Relaxed structures from a DFT study of an O vacancy near the interface of SiO2 on the polar faces of 4H-SiC

They can include metastable forms and reference structures, such as a clean host or a free molecule. Learned potentials proposed many of the starting structures, and made any amorphous part.

A reaction's end (C91H9O62Si120, charge +1), relaxed in r2SCAN:
282
Lattice="11.0972 0 0 -0.4268 11.089 0 -0.8096 0.6209 25.9901" pbc="T T T"
C 4.056 4.637 0.499
C 4.931 1.637 0.65
C 3.167 7.631 0.62
C 7.957 1.045 0.738
C 0.97 5.305 0.727
C 6.152 6.866 0.698
C 8.268 9.038 0.688
C 10.847 0.121 0.757
C 1.883 2.387 0.761
C 10.01 3.056 0.782
C 7.03 3.895 0.777
C 9.182 6.074 0.81
C 0.18 8.296 0.8
C 5.303 9.822 0.779
C 2.315 10.566 0.755
Si 3.623 2.902 1.234
Si 2.751 5.858 1.167
Si 5.734 5.134 1.292
Si 7.85 7.329 1.344
Si 4.874 8.091 1.329
Si 1.893 8.824 1.339
Si 7.03 10.328 1.272
Si 1.456 0.667 1.378
Si 6.594 2.181 1.35
Si 0.603 3.584 1.384
Si 8.735 4.324 1.388
Si -0.227 6.592 1.433
Si 9.978 9.508 1.369
Si 4.031 11.047 1.362
Si 9.63 1.371 1.495
C 2.751 5.851 3.127
C 6.594 2.159 3.24
C 3.62 2.905 3.166
C 5.727 5.119 3.196
C 7.875 7.328 3.232
C 4.877 8.08 3.217
C 1.904 8.813 3.232
C 7.033 10.319 3.194
C 4.034 11.043 3.244
C 1.467 0.675 3.261
C 9.601 1.396 3.333
C 0.618 3.616 3.265
C 8.735 4.364 3.264
C -0.222 6.58 3.289
C 9.997 9.53 3.256
Si 5.309 3.395 3.845
Si 2.34 4.133 3.822
Si 4.448 6.35 3.824
Si 6.591 8.579 3.837
Si 6.17 0.437 3.864
Si 3.184 1.186 3.858
Si 0.209 1.903 3.923
Si 8.298 2.641 3.893
Si 10.444 4.852 3.893
Si 7.438 5.603 3.854
Si 1.497 7.081 3.851
Si 9.581 7.813 3.887
Si 3.606 9.315 3.866
Si 0.617 10.034 3.88
Si 8.725 10.759 3.9
C 2.345 4.135 5.74
C 4.456 6.354 5.735
C 6.591 8.577 5.743
C 6.17 0.428 5.763
C 3.185 1.183 5.768
C 0.201 1.906 5.803
C 8.298 2.642 5.779
C 5.315 3.391 5.752
C 10.443 4.86 5.776
C 7.443 5.608 5.752
C 1.495 7.085 5.753
C 9.585 7.819 5.775
C 3.608 9.315 5.767
C 0.621 10.04 5.781
C 8.724 10.766 5.786
Si 1.483 0.678 6.41
Si 9.579 1.406 6.394
Si 6.587 2.149 6.386
Si 3.615 2.903 6.392
Si 0.641 3.639 6.385
Si 8.728 4.372 6.379
Si 5.732 5.122 6.367
Si 2.765 5.855 6.385
Si -0.216 6.59 6.375
Si 7.866 7.34 6.369
Si 4.886 8.079 6.377
Si 1.909 8.811 6.395
Si 10.01 9.543 6.405
Si 7.016 10.289 6.403
Si 4.038 11.037 6.398
C 1.484 0.683 8.309
C 9.579 1.405 8.275
C 6.584 2.141 8.278
C 3.618 2.899 8.301
C 0.647 3.641 8.269
C 8.731 4.372 8.263
C 5.731 5.126 8.258
C 2.763 5.857 8.289
C -0.211 6.598 8.256
C 7.865 7.35 8.252
C 4.89 8.082 8.281
C 1.911 8.815 8.295
C 10.012 9.552 8.298
C 7.016 10.296 8.305
C 4.039 11.037 8.305
Si 9.164 6.13 8.836
Si 7.876 0.933 8.934
Si 1.913 2.416 8.933
Si 10.041 3.122 8.861
Si 6.994 3.871 8.855
Si 4.037 4.624 8.925
Si 1.055 5.362 8.913
Si 6.167 6.847 8.899
Si 3.192 7.582 8.924
Si 0.2 8.318 8.91
Si 8.297 9.064 8.92
Si 5.312 9.802 8.94
Si 2.34 10.54 8.935
Si -0.659 11.282 8.922
Si 4.888 1.666 8.956
C 10.052 3.112 10.727
C 6.986 3.86 10.717
C 9.163 6.136 10.69
C 1.913 2.427 10.848
C 4.042 4.627 10.84
C 1.054 5.36 10.826
C 6.169 6.848 10.803
C 3.197 7.586 10.837
C 0.197 8.316 10.806
C 8.295 9.069 10.828
C 2.342 10.546 10.841
C -0.659 11.294 10.824
C 7.881 0.94 10.86
C 4.888 1.667 10.906
C 5.314 9.806 10.861
Si 8.734 4.371 11.121
Si 1.482 0.696 11.431
Si 5.774 5.111 11.405
Si -0.254 6.578 11.401
Si 7.885 7.317 11.403
Si 1.902 8.816 11.433
Si 10.018 9.562 11.412
Si 9.592 1.445 11.471
Si 6.611 2.175 11.494
Si 3.605 2.921 11.511
Si 0.605 3.641 11.461
Si 2.764 5.861 11.458
Si 4.904 8.078 11.479
Si 7.018 10.304 11.483
Si 4.04 11.021 11.527
C 8.739 4.356 12.848
C 1.488 0.7 13.306
C 5.818 5.106 13.293
C -0.281 6.55 13.303
C 7.907 7.289 13.304
C 1.884 8.815 13.313
C 10.024 9.579 13.288
C 0.566 3.646 13.418
C 2.78 5.876 13.367
C 4.922 8.077 13.428
C 7.023 10.299 13.397
C 9.588 1.471 13.46
C 6.627 2.197 13.467
C 3.587 2.942 13.487
C 4.034 11.005 13.511
Si 7.644 5.461 13.822
Si 8.369 2.908 13.922
Si 10.201 4.818 13.866
Si 4.544 6.322 13.924
Si 1.419 7.088 13.903
Si 9.607 7.829 13.856
Si 0.624 10.059 13.9
Si 3.164 1.182 13.985
Si 0.224 1.902 14.003
Si 5.349 3.45 13.988
Si 2.244 4.215 14.044
Si 6.671 8.531 13.993
Si 8.743 10.794 13.96
Si 6.195 0.454 14.129
Si 3.554 9.221 14.063
C 8.736 4.441 15.175
H 1.251 7.161 15.347
O 9.57 7.955 15.49
O 5.479 3.662 15.629
O 4.745 6.207 15.559
O 7.013 8.559 15.63
O 0.684 10.232 15.555
O 8.74 10.532 15.598
O 2.955 1.092 15.674
O 0.426 1.69 15.675
O 1.989 4.463 15.666
O 3.321 8.96 15.687
Si 8.52 9.006 16.147
Si 1.48 0.56 16.255
H 8.724 4.491 16.26
Si 5.159 4.977 16.527
Si 6.255 0.614 16.716
H 3.989 1.402 16.726
H 10.338 1.759 17.031
Si 2.361 5.127 17.1
O 2.347 6.739 17.099
Si 3.03 8.211 17.115
O 7.363 1.679 17.209
O 4.777 1.443 17.389
O 3.861 4.608 17.424
O 6.257 5.373 17.636
O 5.888 10.325 17.581
O 8.808 8.96 17.711
O 1.649 0.428 17.848
O 4.486 8.05 17.787
O 9.931 1.469 17.86
O 2.07 9.104 18.063
Si 8.52 2.081 18.302
O 1.475 4.536 18.316
O 8.628 3.706 18.415
Si 5.549 9.007 18.514
O 8.922 6.424 18.631
Si 8.404 7.942 18.9
O 6.789 8.069 18.932
Si 1.455 10.309 18.949
Si 4.571 2.194 18.951
O 5.591 3.388 19.146
O 3.037 2.589 19.176
Si 5.904 4.988 19.207
Si 8.699 5.003 19.4
Si 1.896 3.661 19.625
O 0.043 10.002 19.646
O 8.112 1.388 19.703
H 4.811 5.76 19.786
O 5.068 1.042 19.921
O 4.885 9.52 19.882
O 7.24 5.151 20.101
O 2.517 10.67 20.137
O 0.58 2.893 20.164
O 9.057 8.496 20.256
O 9.843 4.771 20.503
Si 4.094 10.744 20.545
Si 10.065 9.636 20.805
O 2.446 4.6 20.85
Si 8.639 1.126 21.213
Si -0.494 3.529 21.225
O 9.18 10.913 21.257
O 9.531 2.413 21.643
O 1.057 6.663 21.73
Si 1.651 5.208 22.15
O -0.234 8.994 22.056
O 4.523 10.773 22.093
O 7.328 0.968 22.163
O 0.402 4.175 22.43
Si 0.209 7.608 22.744
Si 5.618 11.541 23.03
O 9.98 6.769 23.189
O 2.522 5.457 23.488
O 5.208 1.552 23.831
O 1.167 7.901 24.02
O 8.828 4.463 24.097
O 4.141 3.699 24.23
O 6.147 10.619 24.226
O 9.756 2.041 24.299
O 5.062 6 24.299
O 3.944 8.206 24.262
O 6.684 8.234 24.284
O 2.376 10.123 24.323
O 8.698 10.392 24.323
O -0.006 11.248 24.327
O 2.618 1.595 24.368
Si 9.593 5.874 24.474
Si 3.674 5.168 24.603
Si 4.076 2.204 24.758
Si 5.317 7.517 24.82
Si 2.444 8.569 24.759
Si 7.309 9.673 24.82
Si 1.493 11.328 24.902
Si 9.626 11.638 24.881
Si 8.793 3.125 25.044
O 7.443 2.137 25.326
O -0.088 5.665 25.285
O 8.561 6.773 25.351
H 0.992 3.02 25.655
H 6.251 4.502 25.672
H -0.649 8.868 25.694
H 4.463 10.457 25.675

A reaction's end (C91H9O62Si120, charge +1), relaxed in r2SCAN:
282
Lattice="11.0972 0 0 -0.4268 11.089 0 -0.8096 0.6209 25.9901" pbc="T T T"
C 4.06 4.634 0.499
C 4.933 1.633 0.64
C 3.17 7.626 0.621
C 7.96 1.04 0.73
C 0.971 5.301 0.721
C 6.157 6.862 0.694
C 8.275 9.028 0.694
C 10.85 0.113 0.754
C 1.886 2.382 0.753
C 10.013 3.051 0.777
C 7.033 3.89 0.772
C 9.183 6.067 0.81
C 0.183 8.289 0.797
C 5.304 9.815 0.777
C 2.317 10.56 0.751
Si 3.626 2.897 1.226
Si 2.754 5.853 1.162
Si 6.596 2.175 1.341
Si 5.738 5.129 1.286
Si 7.853 7.321 1.344
Si 4.877 8.085 1.325
Si 1.896 8.818 1.335
Si 7.033 10.321 1.263
Si 1.459 0.661 1.371
Si 0.605 3.579 1.375
Si 8.738 4.317 1.383
Si -0.225 6.585 1.428
Si 9.983 9.5 1.368
Si 4.033 11.042 1.354
Si 9.633 1.365 1.486
C 2.752 5.843 3.122
C 6.595 2.151 3.232
C 3.621 2.898 3.158
C 5.729 5.112 3.191
C 7.876 7.32 3.23
C 4.879 8.072 3.213
C 1.906 8.806 3.227
C 7.035 10.312 3.188
C 4.036 11.036 3.237
C 1.469 0.668 3.255
C 9.603 1.388 3.325
C 0.62 3.609 3.257
C 8.737 4.356 3.259
C -0.22 6.572 3.285
C 10.001 9.522 3.253
Si 3.186 1.179 3.849
Si 5.311 3.387 3.836
Si 2.342 4.126 3.814
Si 7.439 5.595 3.848
Si 4.45 6.341 3.817
Si 1.498 7.072 3.845
Si 6.593 8.571 3.83
Si 6.172 0.429 3.854
Si 0.211 1.896 3.913
Si 8.3 2.633 3.883
Si 10.447 4.844 3.885
Si 9.583 7.805 3.881
Si 3.608 9.307 3.858
Si 0.62 10.027 3.873
Si 8.727 10.751 3.891
C 5.315 3.382 5.743
C 2.345 4.126 5.732
C 7.445 5.597 5.745
C 4.457 6.344 5.727
C 1.496 7.075 5.747
C 6.592 8.567 5.736
C 6.172 0.418 5.753
C 3.186 1.174 5.758
C 0.203 1.898 5.793
C 8.3 2.633 5.769
C 10.445 4.851 5.769
C 9.587 7.809 5.769
C 3.61 9.305 5.759
C 0.624 10.031 5.773
C 8.727 10.756 5.778
Si 1.484 0.669 6.399
Si 9.582 1.397 6.382
Si 6.588 2.14 6.373
Si 3.615 2.894 6.381
Si 0.642 3.63 6.377
Si 8.73 4.363 6.369
Si 5.732 5.112 6.357
Si 2.765 5.845 6.377
Si -0.214 6.58 6.368
Si 7.868 7.329 6.36
Si 4.887 8.068 6.366
Si 1.91 8.8 6.386
Si 10.013 9.533 6.395
Si 7.018 10.279 6.39
Si 4.039 11.027 6.384
C 5.731 5.115 8.249
C 7.866 7.336 8.243
C 1.484 0.673 8.297
C 9.582 1.395 8.262
C 6.586 2.131 8.265
C 3.617 2.889 8.289
C 0.648 3.631 8.261
C 8.734 4.361 8.254
C 2.763 5.845 8.283
C -0.209 6.586 8.251
C 4.89 8.067 8.27
C 1.911 8.802 8.285
C 10.015 9.539 8.287
C 7.018 10.283 8.292
C 4.039 11.024 8.291
Si 6.997 3.863 8.839
Si 9.166 6.118 8.83
Si 7.88 0.922 8.912
Si 4.886 1.656 8.935
Si 1.913 2.405 8.924
Si 10.043 3.111 8.851
Si 4.037 4.613 8.917
Si 1.056 5.351 8.91
Si 6.168 6.835 8.89
Si 3.192 7.569 8.916
Si 0.202 8.305 8.903
Si 8.301 9.049 8.903
Si 5.312 9.787 8.918
Si 2.336 10.527 8.917
Si -0.659 11.27 8.909
C 10.055 3.101 10.719
C 6.989 3.855 10.701
C 9.165 6.124 10.685
C 7.884 0.927 10.838
C 1.912 2.414 10.837
C 4.042 4.614 10.833
C 1.054 5.348 10.826
C 6.17 6.834 10.795
C 3.196 7.572 10.83
C 0.198 8.302 10.801
C 8.301 9.049 10.812
C 5.314 9.787 10.838
C 2.334 10.529 10.82
C -0.662 11.279 10.809
C 4.886 1.656 10.881
Si 8.739 4.36 11.113
Si 1.477 0.683 11.418
Si 6.612 2.172 11.441
Si 5.772 5.098 11.399
Si -0.253 6.567 11.404
Si 7.885 7.301 11.398
Si 1.901 8.801 11.428
Si 10.022 9.549 11.407
Si 7.027 10.282 11.431
Si 9.597 1.433 11.458
Si 3.602 2.909 11.505
Si 0.608 3.628 11.46
Si 2.765 5.848 11.46
Si 4.903 8.059 11.469
Si 4.029 11.003 11.473
C 8.741 4.343 12.841
C 1.485 0.682 13.281
C 5.819 5.083 13.286
C -0.283 6.541 13.31
C 7.905 7.275 13.301
C 1.884 8.802 13.309
C 10.022 9.565 13.282
C 9.593 1.459 13.447
C 6.628 2.188 13.427
C 0.568 3.632 13.417
C 2.784 5.863 13.371
C 4.922 8.055 13.421
C 7.033 10.278 13.357
C 3.585 2.927 13.475
C 4.028 10.985 13.455
Si 6.186 0.435 13.835
Si 7.641 5.442 13.818
Si 8.38 2.891 13.909
Si 10.203 4.802 13.865
Si 4.55 6.298 13.936
Si 1.421 7.076 13.91
Si 9.601 7.82 13.865
Si 0.625 10.05 13.904
Si 3.156 1.165 13.983
Si 0.236 1.884 14.007
Si 5.337 3.429 13.985
Si 6.662 8.51 13.983
Si 8.753 10.789 13.95
Si 2.244 4.202 14.053
Si 3.556 9.198 14.057
C 8.729 4.416 15.17
H 1.258 7.155 15.355
O 9.54 7.957 15.497
H 6.041 0.532 15.628
O 2.975 1.024 15.617
O 5.501 3.621 15.62
O 4.78 6.164 15.567
O 6.987 8.578 15.615
O 0.676 10.219 15.551
O 8.721 10.535 15.582
O 0.449 1.671 15.669
O 1.984 4.473 15.669
O 3.338 8.947 15.678
Si 8.492 9.017 16.15
Si 1.539 0.549 16.244
H 8.712 4.459 16.255
Si 5.169 4.92 16.542
H 10.426 1.791 17.09
Si 2.375 5.122 17.111
O 2.408 6.739 17.099
Si 3.053 8.227 17.127
Si 6.205 0.762 17.185
O 7.464 1.745 17.253
O 3.862 4.57 17.425
O 4.873 1.471 17.734
O 6.261 5.296 17.665
O 8.759 8.979 17.715
O 6.015 10.355 17.718
O 4.513 8.126 17.805
O 1.231 11.507 17.842
O 10.016 1.536 17.929
O 2.075 9.101 18.07
O 1.47 4.569 18.329
Si 8.607 2.148 18.365
O 8.683 3.767 18.494
Si 5.561 9.038 18.603
O 8.939 6.477 18.672
Si 8.395 7.984 18.936
O 6.779 8.071 19.013
Si 1.466 10.318 18.953
Si 4.533 2.235 19.154
O 2.973 2.605 19.268
Si 5.876 5.05 19.264
O 5.487 3.487 19.398
Si 8.694 5.074 19.466
O 0.048 10.014 19.646
O 8.133 1.423 19.732
Si 1.856 3.699 19.659
H 4.822 5.935 19.747
O 4.881 9.606 19.93
O 7.227 5.237 20.134
O 0.511 2.975 20.195
O 2.502 10.653 20.172
O 4.955 1.169 20.276
O 9.041 8.57 20.279
O 9.805 4.862 20.608
Si 4.054 10.769 20.666
Si 10.079 9.686 20.82
O 2.414 4.646 20.876
Si 8.641 1.158 21.252
Si -0.534 3.595 21.286
O 9.229 10.982 21.286
O 9.482 2.477 21.69
O 1.043 6.698 21.751
O -0.236 9.03 22.074
O 7.323 0.927 22.177
Si 1.635 5.246 22.178
O 4.518 10.655 22.208
O 0.388 4.215 22.486
Si 0.191 7.64 22.759
Si 5.614 11.516 23.062
O 9.961 6.799 23.199
O 2.52 5.499 23.507
O 5.206 1.562 23.817
O 1.144 7.92 24.043
O 8.83 4.463 24.093
O 4.116 3.701 24.218
O 9.758 2.033 24.301
O 5.074 5.993 24.302
O 3.937 8.188 24.262
O 6.677 8.246 24.272
O 2.387 10.121 24.327
O 8.708 10.377 24.324
O 6.163 10.652 24.294
O -0.002 11.241 24.324
O 2.616 1.59 24.363
Si 9.587 5.88 24.469
Si 3.677 5.175 24.603
Si 4.072 2.205 24.746
Si 5.32 7.514 24.815
Si 2.443 8.566 24.761
Si 7.318 9.669 24.83
Si 1.497 11.322 24.898
Si 9.631 11.629 24.878
Si 8.795 3.123 25.038
O 7.442 2.141 25.32
O -0.095 5.667 25.28
O 8.546 6.767 25.351
H 0.995 3.014 25.648
H 6.255 4.498 25.667
H -0.645 8.863 25.691
H 4.462 10.447 25.674

A reaction's end (C91H9O62Si120, charge +1), relaxed in r2SCAN:
282
Lattice="11.0972 0 0 -0.4268 11.089 0 -0.8096 0.6209 25.9901" pbc="T T T"
C 4.056 4.634 0.5
C 3.166 7.626 0.621
C 7.958 1.042 0.74
C 4.931 1.634 0.652
C 0.97 5.301 0.729
C 6.152 6.863 0.699
C 8.266 9.037 0.684
C 10.848 0.118 0.756
C 1.884 2.384 0.762
C 10.011 3.052 0.783
C 7.03 3.891 0.779
C 9.183 6.071 0.808
C 0.179 8.293 0.801
C 5.304 9.819 0.778
C 2.316 10.562 0.755
Si 3.623 2.899 1.235
Si 2.752 5.854 1.169
Si 5.734 5.13 1.293
Si 7.85 7.327 1.341
Si 4.874 8.087 1.329
Si 1.893 8.821 1.34
Si 7.03 10.325 1.273
Si 1.457 0.663 1.378
Si 6.594 2.178 1.352
Si 0.603 3.58 1.385
Si 8.736 4.321 1.387
Si -0.227 6.588 1.433
Si 9.977 9.505 1.367
Si 4.031 11.043 1.362
Si 9.631 1.368 1.496
C 2.75 5.847 3.13
C 6.593 2.155 3.242
C 3.619 2.901 3.168
C 5.726 5.115 3.199
C 7.874 7.324 3.231
C 4.876 8.076 3.218
C 1.903 8.809 3.234
C 7.032 10.315 3.196
C 4.033 11.038 3.245
C 1.466 0.671 3.263
C 9.6 1.392 3.334
C 0.617 3.612 3.268
C 8.734 4.361 3.265
C -0.223 6.576 3.291
C 9.996 9.526 3.256
Si 5.308 3.391 3.847
Si 2.339 4.129 3.824
Si 4.448 6.345 3.826
Si 6.59 8.575 3.838
Si 6.169 0.433 3.866
Si 3.183 1.181 3.859
Si 0.209 1.898 3.924
Si 8.297 2.637 3.894
Si 10.443 4.848 3.894
Si 7.437 5.6 3.855
Si 1.495 7.076 3.853
Si 9.579 7.809 3.887
Si 3.605 9.31 3.868
Si 0.616 10.029 3.88
Si 8.724 10.755 3.901
C 2.343 4.13 5.744
C 4.454 6.349 5.738
C 6.589 8.572 5.746
C 6.169 0.423 5.766
C 3.183 1.178 5.77
C 0.199 1.901 5.805
C 8.296 2.638 5.781
C 5.313 3.386 5.755
C 10.441 4.855 5.779
C 7.441 5.603 5.754
C 1.493 7.08 5.756
C 9.582 7.814 5.777
C 3.607 9.31 5.77
C 0.619 10.034 5.782
C 8.722 10.761 5.788
Si 1.481 0.673 6.412
Si 9.577 1.401 6.397
Si 6.585 2.144 6.389
Si 3.613 2.898 6.395
Si 0.638 3.634 6.388
Si 8.726 4.368 6.382
Si 5.73 5.117 6.37
Si 2.762 5.85 6.388
Si -0.218 6.585 6.377
Si 7.864 7.335 6.372
Si 4.885 8.074 6.38
Si 1.907 8.805 6.397
Si 10.008 9.538 6.407
Si 7.014 10.285 6.406
Si 4.037 11.032 6.4
C 1.481 0.677 8.311
C 9.575 1.401 8.278
C 6.582 2.136 8.283
C 3.615 2.893 8.305
C 0.643 3.636 8.273
C 8.728 4.366 8.268
C 5.728 5.119 8.264
C 2.76 5.851 8.293
C -0.214 6.592 8.26
C 7.861 7.344 8.257
C 4.888 8.075 8.286
C 1.908 8.809 8.297
C 10.008 9.545 8.3
C 7.013 10.291 8.308
C 4.037 11.031 8.307
Si 9.161 6.124 8.841
Si 7.872 0.928 8.939
Si 1.909 2.41 8.935
Si 10.038 3.117 8.865
Si 6.991 3.865 8.861
Si 4.034 4.618 8.929
Si 1.053 5.356 8.917
Si 6.164 6.84 8.905
Si 3.189 7.576 8.928
Si 0.197 8.312 8.912
Si 8.293 9.059 8.924
Si 5.31 9.797 8.943
Si 2.337 10.534 8.937
Si -0.664 11.276 8.923
Si 4.885 1.659 8.959
C 10.049 3.108 10.734
C 6.982 3.853 10.726
C 9.159 6.13 10.696
C 4.038 4.619 10.849
C 1.052 5.354 10.833
C 6.164 6.837 10.815
C 3.194 7.58 10.841
C 0.193 8.31 10.808
C 8.289 9.062 10.833
C 2.339 10.54 10.841
C -0.667 11.287 10.822
C 7.876 0.935 10.869
C 4.884 1.66 10.91
C 1.906 2.42 10.85
C 5.312 9.8 10.862
Si 8.731 4.366 11.129
Si 1.474 0.686 11.429
Si 5.77 5.1 11.413
Si -0.258 6.574 11.405
Si 7.881 7.312 11.41
Si 1.897 8.812 11.435
Si 10.013 9.556 11.415
Si 9.59 1.439 11.477
Si 6.606 2.168 11.498
Si 3.597 2.91 11.508
Si 0.603 3.635 11.468
Si 2.76 5.856 11.464
Si 4.901 8.075 11.482
Si 7.013 10.298 11.492
Si 4.037 11.012 11.534
C 8.734 4.349 12.857
C 1.476 0.69 13.291
C 5.812 5.092 13.328
C -0.285 6.545 13.306
C 7.901 7.282 13.312
C 1.878 8.81 13.313
C 10.018 9.571 13.288
C 0.564 3.641 13.43
C 2.779 5.871 13.38
C 4.921 8.075 13.43
C 7.02 10.297 13.405
C 9.584 1.467 13.464
C 6.62 2.193 13.489
C 3.575 2.929 13.491
C 4.035 10.996 13.504
Si 7.65 5.458 13.836
Si 8.371 2.901 13.934
Si 5.322 3.427 13.941
Si 10.2 4.813 13.871
Si 4.538 6.33 13.92
Si 1.413 7.088 13.907
Si 9.603 7.825 13.861
Si 0.617 10.055 13.907
Si 3.15 1.153 13.996
Si 0.224 1.89 14.014
Si 6.671 8.533 14.003
Si 8.741 10.789 13.964
Si 2.241 4.208 14.056
Si 3.547 9.222 14.064
Si 6.187 0.442 14.169
C 8.735 4.437 15.186
H 1.239 7.155 15.35
O 9.566 7.944 15.494
O 2.948 1.054 15.633
O 4.79 6.23 15.56
O 7.014 8.559 15.639
O 0.671 10.223 15.556
O 8.753 10.526 15.598
O 0.429 1.679 15.676
O 5.399 3.657 15.717
O 2.027 4.455 15.684
O 3.311 8.944 15.681
Si 1.516 0.556 16.247
Si 8.526 9.007 16.152
H 5.186 2.833 16.344
H 8.73 4.489 16.27
Si 5.148 5.103 16.623
Si 6.265 0.673 16.752
O 7.556 1.604 17.11
H 10.456 1.784 17.095
Si 2.339 5.141 17.121
O 2.329 6.751 17.096
Si 3.02 8.224 17.12
O 5.027 1.725 17.325
O 3.862 4.688 17.481
O 5.829 10.365 17.599
O 6.281 5.388 17.703
O 8.818 8.971 17.714
O 4.487 8.046 17.772
O 1.214 11.514 17.844
O 10.064 1.554 17.951
O 2.075 9.111 18.078
Si 8.593 2.081 18.286
O 1.469 4.529 18.328
O 8.604 3.717 18.4
Si 5.531 9.025 18.512
O 8.929 6.437 18.618
Si 4.641 2.224 18.887
Si 8.402 7.953 18.899
O 6.786 8.092 18.912
Si 1.449 10.326 18.951
O 3.091 2.605 19.127
O 5.58 3.452 19.292
Si 5.944 5.026 19.308
Si 8.738 5.009 19.387
Si 1.944 3.639 19.621
O 0.039 9.996 19.646
O 8.131 1.391 19.677
O 5.076 1.007 19.813
H 4.886 5.865 19.857
O 4.853 9.493 19.89
O 7.31 5.182 20.149
O 2.501 10.686 20.146
O 0.647 2.854 20.183
O 9.045 8.5 20.261
O 9.921 4.756 20.443
Si 4.087 10.759 20.513
O 2.475 4.602 20.841
Si 10.062 9.637 20.805
Si 8.65 1.138 21.194
Si -0.448 3.514 21.203
O 9.182 10.918 21.257
O 9.55 2.422 21.618
O 1.069 6.664 21.722
O 7.338 0.998 22.148
Si 1.67 5.209 22.135
O -0.24 8.988 22.056
O 4.525 10.829 22.058
O 0.423 4.174 22.418
Si 0.214 7.602 22.737
Si 5.627 11.561 23.011
O 9.989 6.756 23.184
O 2.533 5.464 23.48
O 5.224 1.557 23.842
O 1.167 7.896 24.018
O 8.829 4.46 24.1
O 4.136 3.696 24.232
O 6.153 10.612 24.19
O 9.757 2.038 24.295
O 5.068 5.994 24.303
O 3.944 8.198 24.263
O 6.685 8.229 24.288
O 2.378 10.117 24.324
O 8.701 10.388 24.323
O -0.003 11.246 24.327
O 2.626 1.587 24.368
Si 9.598 5.869 24.472
Si 3.676 5.167 24.601
Si 4.08 2.201 24.759
Si 5.318 7.512 24.822
Si 2.444 8.562 24.758
Si 7.306 9.675 24.811
Si 1.497 11.323 24.901
Si 9.628 11.636 24.879
Si 8.796 3.121 25.044
O 7.449 2.129 25.328
O -0.085 5.659 25.287
O 8.568 6.771 25.35
H 0.993 3.017 25.657
H 6.251 4.498 25.674
H -0.648 8.864 25.695
H 4.465 10.454 25.674
